Relaxed structures: amorphous Sb22Si8Te63S7

A learned potential made each cell by melting and quenching, and DFT then relaxed it at 0 K.

A cell of the glass, with its volume free (7 S, 22 Sb, 8 Si and 63 Te atoms), relaxed in r2SCAN+rVV10:
100
Lattice="15.1366 0 0 0 15.1366 0 0 0 15.1366" pbc="T T T"
Si 1.737 14.072 0.02
Te 11.184 5.439 0.178
Sb 9.043 0.076 0.349
Te 0.149 0.861 0.409
Te 13.329 8.869 0.389
Te 0.539 12.048 0.904
Te 3.356 8.115 1
S 3.493 14.546 1.147
Sb 8.847 6.878 1.269
Te 8.347 2.637 1.433
Te 13.157 13.591 1.66
Te 0.112 5.152 1.783
Sb 10.768 10.467 1.83
Sb 11.213 2.749 1.887
S 9.035 12.185 2.091
Te 5.851 8.317 2.276
Te 3.416 3.425 2.594
Te 10.721 15.12 2.711
Te 4.281 11.661 2.967
Sb 2.393 6.219 3.213
Te 13.32 6.497 3.284
Te 9.741 8.41 3.514
Te 5.602 0.342 3.596
Te 14.188 2.402 3.613
Te 0.723 8.856 3.64
Te 12.685 11.289 3.948
Sb 7.779 11.416 4.08
S 1.819 14.514 4.077
Te 10.572 4.357 4.165
Si 3.862 13.787 4.28
Te 6.976 5.411 4.487
Sb 5.049 7.472 4.92
Te 2.97 10.083 4.867
Sb 2.23 2.544 5.017
Te 13.157 0.219 5.145
Sb 9.174 2.101 5.198
Te 7.479 14.077 5.168
Sb 13.523 4.524 5.432
Te 1.311 5.121 5.917
Te 9.745 12.041 6.09
S 0.339 12.18 6.075
Si 1.724 13.817 6.105
Sb 14.653 8.003 6.23
Te 12.473 9.825 6.392
S 3.799 13.385 6.392
Te 6.049 9.861 6.546
Te 4.659 2.444 6.552
Te 11.366 1.401 6.854
Si 7.478 5.378 6.951
Te 9.253 7.1 7.525
Te 8.323 3.108 7.736
Te 1.684 9.102 7.709
Te 0.789 0.02 8.026
Te 5.223 5.908 8.022
Sb 7.604 12.214 8.029
Si 14.862 12.851 8.006
Si 7.588 8.826 8.291
Te 12.407 12.73 8.467
Te 12.935 6.794 8.756
Te 3.487 2.838 9.022
Te 14.209 4.35 8.988
S 8.64 10.325 9.378
Te 9.195 14.164 9.546
Si 6.111 7.657 9.638
Te 0.911 11.381 9.717
Te 2.249 7.027 9.914
Te 3.9 0.33 10.082
Sb 12.12 2.965 10.385
Te 4.166 9.114 10.407
Te 5.31 12.326 10.503
Te 12.863 14.645 10.488
Sb 14.589 8.45 10.778
Sb 6.546 0.279 11.129
Te 7.058 3.184 11.106
Te 10.592 5.198 11.21
Te 12.176 10.016 11.457
Te 7.3 6.755 11.623
Te 15.085 13.458 11.655
Te 1.09 2.537 11.862
Te 9.203 13.131 12.123
Sb 7.099 11.148 12.229
Te 2.939 5.777 12.492
Te 14.104 6.177 12.548
Te 13.573 2.246 12.715
Sb 4.736 3.24 12.798
Te 1.342 9.731 12.867
S 2.761 13.817 13.266
Te 10.516 1.49 13.437
Sb 11.597 7.765 13.37
Sb 9.209 4.023 13.519
Sb 5.107 7.304 13.531
Sb 13.967 11.258 13.508
Te 6.059 0.795 14.052
Sb 0.538 7.528 14.498
Te 11.655 13.028 14.487
Si 4.523 13.962 14.496
Te 1.86 2.848 14.582
Te 9.081 9 14.586
Te 5.942 11.913 14.774
Te 5.737 4.879 14.912

A cell of the glass, with its volume free (7 S, 22 Sb, 8 Si and 63 Te atoms), relaxed in r2SCAN+rVV10:
100
Lattice="15.1866 0 0 0 15.1866 0 0 0 15.1866" pbc="T T T"
S 3.186 4.336 0.094
Te 7.081 4.549 0.101
Te 0.445 14.705 0.362
Sb 13.49 12.69 0.618
Sb 10.884 4.363 0.693
Te 5.844 9.98 0.712
Te 9.374 12.518 0.818
Te 11.099 10.281 0.907
Sb 1.441 9.461 0.985
Si 6.841 2.217 1.097
S 4.84 1.536 1.309
Te 13.499 3.81 1.656
Te 8.099 8.329 1.827
Si 3.801 3.321 1.885
Te 14.405 7.942 1.923
Te 2.816 13.256 1.852
Te 3.34 7.63 2.14
Te 10.342 1.469 2.419
Te 5.34 11.974 2.621
Te 1.642 2.465 2.868
Te 10.178 6.703 3.225
Te 1.252 11.352 3.232
Te 13.698 14.867 3.339
Te 7.906 2.691 3.397
Te 12.34 10.569 3.41
Te 5.038 4.48 3.691
Sb 0.766 6.41 3.927
Te 6.623 8.287 4.176
Sb 3.49 9.381 4.429
Sb 12.332 1.826 4.493
Sb 7.707 14.664 4.501
Te 13.21 5.754 4.674
Te 7.993 11.735 4.698
Te 4.826 14.743 4.697
Sb 11.667 13.219 4.94
Sb 8.323 5.77 5.228
Sb 10.356 9.129 5.167
Sb 3.061 2.499 5.317
Te 0.78 8.838 5.375
Te 1.199 0.221 6.039
Te 4.487 7.228 6.186
Te 13.842 12.007 6.412
Te 12.675 7.837 6.459
Te 11.289 0.356 6.643
Te 10.45 4.228 6.583
Te 1.731 4.746 6.561
Te 9.766 11.68 6.826
Te 8.599 7.707 7.24
Te 3.24 11.085 7.165
Si 5.334 14.739 7.159
Te 7.793 0.137 7.31
Sb 14.717 3.224 7.529
Te 6.037 4.207 7.835
Te 5.601 12.329 7.966
Si 4.15 8.87 8.113
Si 2.139 0.381 8.337
S 4.245 0.936 8.388
Sb 10.946 6.322 8.379
Sb 8.451 3.167 8.968
Te 2.078 7.735 9.036
Te 12.955 12.597 8.96
Te 13.958 5.391 9.171
Te 6.117 9.13 9.537
S 10.519 9.511 9.616
Te 0.99 2.148 9.7
Te 11.603 2.426 9.716
S 13.84 8.839 9.741
Te 1.871 13.464 9.695
Si 12.447 10.371 10.057
Sb 5.793 5.745 10.245
Sb 0.881 9.767 10.496
Sb 4.496 13.61 10.732
Te 10.188 0.157 10.767
Te 8.598 5.418 10.766
Te 7.573 1.141 10.881
Te 8.541 12.507 11.109
Si 10.021 10.523 11.463
Sb 12.231 4.427 11.639
Te 4.357 10.881 11.706
Te 4.744 3.456 11.808
S 12.041 10.979 12.066
Te 13.464 14.833 12.071
Te 2.32 6.077 12.321
Te 14.699 3.586 12.789
Te 3.501 0.123 12.955
Te 0.711 8.189 12.952
Te 8.898 9.055 13.17
Sb 1.021 13.145 13.226
Te 4.774 7.111 13.286
Te 10.687 2.675 13.538
Sb 7.55 11.507 13.841
Si 4.919 4.677 14.005
Te 11.567 13.909 14.041
Sb 13.243 1.453 14.232
S 14.706 11.3 14.176
Te 3.292 11.656 14.261
Te 11.909 6.686 14.365
Te 5.373 13.964 14.532
Te 7.862 0.396 14.889
Sb 14.506 5.826 14.994

A cell of the glass, with its volume free (7 S, 22 Sb, 8 Si and 63 Te atoms), relaxed in r2SCAN+rVV10:
100
Lattice="15.2035 0 0 0 15.2035 0 0 0 15.2035" pbc="T T T"
Te 5.999 1.371 0.081
Sb 7.661 13.009 0.178
Sb 5.011 9.084 0.412
Sb 13.846 11.405 0.405
Te 10.63 6.941 0.947
Te 1.446 3.172 0.993
Te 12.667 3.376 0.966
Te 14.479 8.835 1.416
Sb 4.423 5.181 1.45
Te 6.564 7.017 1.703
Sb 13.632 0.203 1.811
Te 8.564 3.533 1.944
Te 3.721 14.532 1.977
Si 10.784 4.679 2.056
Te 0.317 5.3 2.423
Te 10.866 10.809 2.358
Te 10.978 14.827 2.491
Te 14.6 12.874 2.834
Te 1.75 1.021 2.996
Sb 12.173 8.424 3.104
Te 2.338 11.037 3.432
Te 5.25 3.369 3.461
Te 2.71 6.409 3.457
Te 6.609 11.867 3.556
Te 7.583 0.085 3.842
Sb 4.801 9.822 4.195
Sb 12.214 12.39 4.306
Sb 0.779 8.845 4.391
Te 14.052 1.96 4.502
Sb 5.097 14.09 4.531
Te 11.066 4.818 4.591
Sb 7.42 5.87 4.902
Sb 11.231 1.98 5.123
Sb 2.927 3.62 5.059
Te 8.945 8.306 5.312
Te 13.545 10.019 5.454
Te 7.794 1.947 5.852
Te 5.058 7.05 5.908
Te 1.973 14.703 5.904
Te 3.692 11.035 6.543
Te 3.912 1.385 6.583
Sb 14.843 0.861 7.034
Te 14.815 6.573 7.01
Te 13.908 13.409 6.96
Te 1.725 8.531 7.066
S 9.873 14.207 7.145
Te 4.302 4.779 7.276
Si 8.074 0.116 7.592
Te 8.145 5.05 7.62
Si 9.204 7.277 7.597
Te 6.033 13.873 7.727
Te 11.97 2.173 7.986
Sb 7.552 11.44 8.035
Te 0.745 4.452 8.432
S 11.225 7.273 8.364
Te 11.442 10.954 8.498
Te 1.08 12.895 8.626
Te 5.154 10.112 8.74
Si 10.551 0.217 8.784
S 8.377 8.553 9.151
S 8.667 0.989 9.458
Si 10.467 8.892 9.551
S 5.115 3.131 10.081
Te 2.491 2.011 10.171
Te 14.27 7.741 10.15
Sb 13.866 4.902 10.345
S 11.618 14.327 10.291
Te 2.315 7.256 10.444
Si 10.646 12.378 10.421
Te 14.834 11.472 10.542
Te 15.073 0.823 10.691
Te 8.16 12.21 10.697
Te 5.085 6.906 10.766
Te 3.189 13.5 10.978
Si 5.167 4.52 11.641
Te 4.795 11.388 12.015
Te 11.553 2.384 12.099
Te 10.583 8.888 12.076
Sb 0.696 13.357 12.448
Si 3.469 2.026 12.512
Te 5.708 0.839 12.578
Sb 1.927 9.162 12.589
Te 11.666 11.41 12.56
Te 0.226 4.665 12.707
Te 11.113 5.03 12.753
Te 7.311 5.059 12.886
Te 14.351 8.418 12.902
S 3.683 4.058 13.146
Te 8.891 14.349 13.188
Sb 14.557 1.867 13.275
Te 6.638 9.01 13.295
Te 1.987 0.774 14.128
Te 13.105 14.391 14.149
Sb 8.232 2.846 14.421
Sb 10.719 0.895 14.544
Sb 13.304 5.753 14.478
Te 4.975 12.587 14.564
Te 2.8 7.509 14.729
Te 1.343 11.649 14.79
Te 8.402 10.27 15.063

A cell of the glass, with its volume free (7 S, 22 Sb, 8 Si and 63 Te atoms), relaxed in r2SCAN+rVV10:
100
Lattice="15.1277 0 0 0 15.1277 0 0 0 15.1277" pbc="T T T"
Te 2.088 10.006 0.045
Te 5.287 13.597 0.809
Te 13.7 1.878 1.122
Te 10.86 6.418 1.063
Sb 12.181 14.657 1.195
S 5.532 9.328 1.322
Te 2.278 12.326 1.499
Te 6.65 5.611 1.61
S 8.842 12.745 1.623
Te 12.105 11.074 1.95
Te 13.823 8.024 2.366
Te 10.598 1.6 2.488
Te 14.779 5.392 2.486
Te 2.853 6.737 2.547
Si 5.245 7.545 2.516
Si 7.005 13.255 2.642
S 8.779 9.379 2.686
Si 9.759 11.256 2.843
Si 6.704 9.813 3.04
Te 1.934 2.925 3.143
Sb 4.652 1.751 3.239
Te 1.478 0.156 3.329
Te 1.105 11.655 3.949
S 6.31 11.689 3.949
Te 7.303 0.139 4.107
Te 5.895 4.187 4.096
S 5.946 8.349 4.391
Si 12.228 11.904 4.366
Te 13.182 4.198 4.534
Te 13.233 14.224 4.523
Te 12.335 8.171 4.721
S 10.131 11.847 4.873
Sb 10.645 0.242 4.995
Te 9.301 6.258 5.091
Te 2.368 7.245 5.245
Sb 8.732 3.573 5.546
Sb 3.181 4.518 5.789
Si 2.123 15.09 5.777
Te 13.609 10.388 5.861
Te 4.206 1.392 6.06
Te 2.682 12.631 6.155
Sb 14.376 6.053 6.386
Te 11.299 2.504 6.654
Te 7.253 13.474 6.744
Te 0.388 0.832 7.433
Te 5.438 5.709 7.381
Sb 8.307 7.657 7.4
Sb 14.291 13.363 7.653
Si 7.429 4.157 7.823
Te 1.143 4.433 7.907
Te 12.085 5.495 7.93
Te 10.665 9.232 8.04
Te 3.468 9.022 8.085
Sb 8.697 0.197 8.421
Te 6.92 11.108 8.447
Te 11.782 13.904 8.66
Te 4.063 14.214 8.679
Te 14.759 8.695 9.001
Te 6.576 2.142 9.076
Te 8.811 5.657 9.321
Sb 3.135 6.413 9.49
Sb 12.308 7.557 9.842
Sb 9.523 11.45 9.843
Te 13.289 2.651 9.9
Te 0.302 12.735 10.283
Te 3.143 10.591 10.39
Sb 2.042 15.018 10.491
Sb 5.485 12.525 10.61
Te 10.608 2.539 10.777
Te 5.677 7.377 10.765
Te 8.173 14.14 10.941
Te 3.494 3.436 11.013
Te 14.491 5.164 11.085
Te 1.086 7.7 11.281
Te 12.188 10.865 11.6
Sb 8.524 9.384 11.721
Sb 13.176 13.855 11.926
Te 7.71 2.996 11.952
Te 14.475 1.439 12.255
S 10.604 6.09 12.53
Sb 5.417 0.959 12.62
Sb 4.354 9.129 12.598
Sb 5.431 5.138 12.747
Te 3.394 13.824 12.756
Te 6.583 10.886 13.106
Sb 11.772 2.436 13.489
Sb 2.167 3.599 13.533
Te 10.47 10.173 13.643
Te 10.829 14.865 13.793
Te 14.128 4.985 13.862
Te 2.993 6.38 13.913
Sb 12.304 7.289 13.937
Te 14.737 10.237 13.883
Te 7.351 7.091 14.236
Si 9.437 5.681 14.264
Te 14.794 13.166 14.298
Te 7.272 14.888 14.432
Te 8.882 3.237 14.574
Te 4.588 2.666 14.764
Te 0.849 0.791 14.953

A cell of the glass, with its volume free (7 S, 22 Sb, 8 Si and 63 Te atoms), relaxed in r2SCAN+rVV10:
100
Lattice="15.1466 0 0 0 15.1466 0 0 0 15.1466" pbc="T T T"
Te 11.305 14.583 0.075
Te 11.622 10.75 0.229
Te 5.447 3.495 0.344
Te 4.838 14.496 0.388
Te 13.355 3.843 0.526
Te 8.461 7.262 0.476
S 3.506 10.784 0.936
Sb 6.655 12.24 0.885
Sb 13.886 12.229 0.989
Sb 7.101 1.251 1.346
Te 9.485 3.227 1.256
Te 2.014 5.497 1.281
Te 13.672 6.479 1.282
Te 1.776 1.673 1.651
Si 3.484 3.525 1.912
Te 0.039 9.795 1.861
Te 8.556 9.839 1.937
Te 12.77 0.485 2.196
Te 8.742 13.645 2.265
Sb 6.821 5.635 2.511
Si 2.125 11.11 2.506
Te 4.934 7.739 2.61
Te 11.023 6.652 2.725
S 1.543 13.148 2.651
Sb 3.76 14.37 3.013
Te 11.909 9.39 3.476
Te 5.315 11.978 3.663
Te 10.953 1.674 3.857
Te 12.529 12.317 4.053
Te 6.35 1.179 4.181
Te 4.42 3.91 4.283
Sb 7.264 9.179 4.311
Sb 2.509 6.062 4.5
Te 8.707 6.68 4.591
Te 2.658 10.121 4.795
Sb 7.55 13.69 4.831
Te 0.239 4.215 4.858
Te 14.489 0.491 5.242
Te 0.431 8.405 5.161
Te 9.257 11.093 5.517
Sb 2.022 1.335 5.689
Sb 14.743 12.876 5.771
Te 10.317 14.934 5.899
Sb 12.885 9.27 6.083
Te 12.032 6.608 6.271
Te 3.338 14.066 6.514
Sb 8.577 1.921 6.794
Te 2.965 6.743 7.316
Si 0.058 3.921 7.356
S 6.759 7.084 7.424
S 5.967 10.675 7.614
Te 12.859 2.991 7.748
Si 8.065 11.208 7.721
Te 5.627 3.529 7.866
Te 6.81 0.08 8.022
Te 1.307 10.726 8.15
Te 13.049 13.104 8.085
Te 1.839 2.434 8.268
Si 5.124 5.95 8.283
Si 6.711 8.875 8.551
S 15.09 5.608 8.673
S 8.765 9.419 8.677
Te 11.475 6.874 8.978
Sb 3.238 12.79 9.114
Te 8.652 13.306 9.104
Te 9.679 2.892 9.312
Si 13.12 5.003 9.305
Sb 2.351 8.697 10.109
Sb 14.62 11.832 10.062
Te 1.063 14.313 10.109
Sb 7.011 2.924 10.314
S 5.696 8.684 10.403
Te 10.884 11.334 10.5
Si 5.342 6.545 10.557
Te 14.826 8.34 10.792
Te 11.163 0.49 10.946
Sb 13.814 1.724 10.915
Te 7.597 5.599 11.143
Te 5.006 14.441 11.317
Te 13.047 4.294 11.74
Te 3.088 10.872 11.894
Te 3.314 6.232 11.983
Te 3.01 2.394 12.055
Te 12.192 13.21 12.094
Te 9.093 9.991 12.278
Te 5.794 11.971 12.373
Te 10.793 7.804 12.587
Sb 2.405 14.93 12.654
Sb 12.906 9.676 13.069
Te 7.905 0.876 13.311
Te 14.583 0.78 13.551
Te 8.351 13.245 13.591
Te 14.512 7.409 13.699
Te 0.23 11.913 13.654
Sb 10.532 1.916 13.934
Te 6.567 8.43 13.884
Te 8.573 4.527 14.019
Sb 0.812 3.205 14.468
Sb 1.772 9.692 14.532
Te 4.215 7.075 14.895

A cell of the glass, with its volume free (7 S, 22 Sb, 8 Si and 63 Te atoms), relaxed in r2SCAN+rVV10:
100
Lattice="15.2102 0 0 0 15.2102 0 0 0 15.2102" pbc="T T T"
Te 0.03 7.264 0.369
Sb 12.472 6.795 0.551
Te 6.72 7.682 0.606
Te 12.596 14.103 1.016
Te 12.856 3.238 1.232
Te 3.34 6.454 1.271
Te 7.505 12.016 1.295
Sb 9.955 3.081 1.428
Te 3.874 3.767 1.353
Te 2.821 10.202 1.708
Te 9.226 7.679 1.906
Te 6.695 3.522 1.992
Te 14.734 12.628 2.158
S 3.29 0.192 2.255
S 6.931 0.16 3.124
Sb 13.085 0.981 3.113
Sb 10.8 11.52 3.22
Te 1.336 3.606 3.39
Te 12.062 7.104 3.392
Si 7.173 13.257 3.517
Te 10.349 1.067 3.664
Si 3.055 7.083 3.739
Te 8.606 9.774 3.689
Si 4.885 15.198 3.704
Te 4.516 9.158 3.772
Si 2.441 1.359 3.855
Te 10.901 4.651 4.025
Te 0.676 7.791 4.268
Sb 8.181 5.732 4.482
Te 4.956 12.875 4.698
S 1.032 0.095 4.822
Te 12.738 10.305 4.835
S 4.271 1.619 4.939
Te 14.322 3.327 5.193
Te 9.054 12.79 5.156
Te 3.813 5.346 5.411
Te 1.424 11.856 5.372
Te 7.53 3.112 5.593
Te 12.598 14.248 5.997
Te 9.404 7.677 6.219
Sb 2.063 9.274 6.292
Si 0.331 1.446 6.357
Te 5.913 6.937 6.367
Te 9.585 1.827 6.935
Sb 14.268 11.935 6.962
Te 5.966 0.16 7.501
Si 14.018 0.278 7.647
Te 11.099 10.39 7.59
Te 2.196 2.227 7.819
Sb 3.05 14.575 7.952
Sb 12.783 8.093 8.064
Sb 7.161 4.866 8.29
Te 10.368 6.006 8.251
Sb 6.984 12.818 8.391
Te 0.216 9.456 8.462
Te 4.405 11.609 8.611
Te 12.823 2.051 8.977
Te 15.161 5.279 8.976
Te 0.187 13.846 9.003
Te 3.397 7.193 9.213
Te 8.828 2.613 9.524
Te 4.858 3.96 9.598
Te 9.307 10.39 9.921
S 11.31 13.763 9.9
Sb 6.206 1.367 10.13
Te 8.326 6.667 10.235
Sb 0.005 2.86 10.415
Sb 5.283 9.061 10.526
Te 3.264 0.139 10.705
Te 12.483 8.182 10.87
Te 7.4 13.898 10.946
Sb 1.277 6.693 11.041
Si 10.945 11.931 10.965
Te 13.241 10.802 11.13
Sb 4.47 12.938 11.594
Te 1.79 11.59 11.676
Si 11.618 14.385 11.935
Te 5.883 6.734 12.138
Te 2.525 4.411 12.299
S 13.68 14.536 12.295
Te 10.403 1.322 12.551
Te 3.209 9.428 12.604
Te 13.602 3.884 12.659
Te 7.193 10.699 12.679
S 10.597 12.75 12.919
Te 6.6 2.022 13.179
Sb 8.08 8.122 13.358
Te 3.983 1.407 13.724
Sb 14.534 9.539 13.928
Sb 13.367 1.082 14.148
Te 9.565 4.845 14.182
Sb 0.63 4.055 14.421
Sb 4.052 13.73 14.383
Sb 6.824 4.751 14.638
Te 4.804 10.574 14.768
Te 0.868 1.18 14.91
Te 0.622 11.952 14.942
Te 6.795 14.187 14.85
Te 11.959 9.53 15.091
Te 9.827 0.526 15.171
